Relaxed crystal structures

Mg6Ir (Cmcm), relaxed in PBEsol:
{"group": "Cmcm", "cell": {"a": 8.362, "b": 7.339, "c": 9.171}, "sites": [["Mg", "8e", 0.1716, 0, 0], ["Mg", "8f", 0, 0.3353, 0.0872], ["Mg", "8g", 0.1858, 0.7141, 0.25], ["Ir", "4c", 0, 0.0334, 0.25]]}

CuCd6 (Cmcm), relaxed in r2SCAN:
{"group": "Cmcm", "cell": {"a": 8.174, "b": 6.942, "c": 9.886}, "sites": [["Cu", "4c", 0, 0.0276, 0.25], ["Cd", "8e", 0.178, 0, 0], ["Cd", "8f", 0, 0.3557, 0.1008], ["Cd", "8g", 0.1845, 0.7039, 0.25]]}
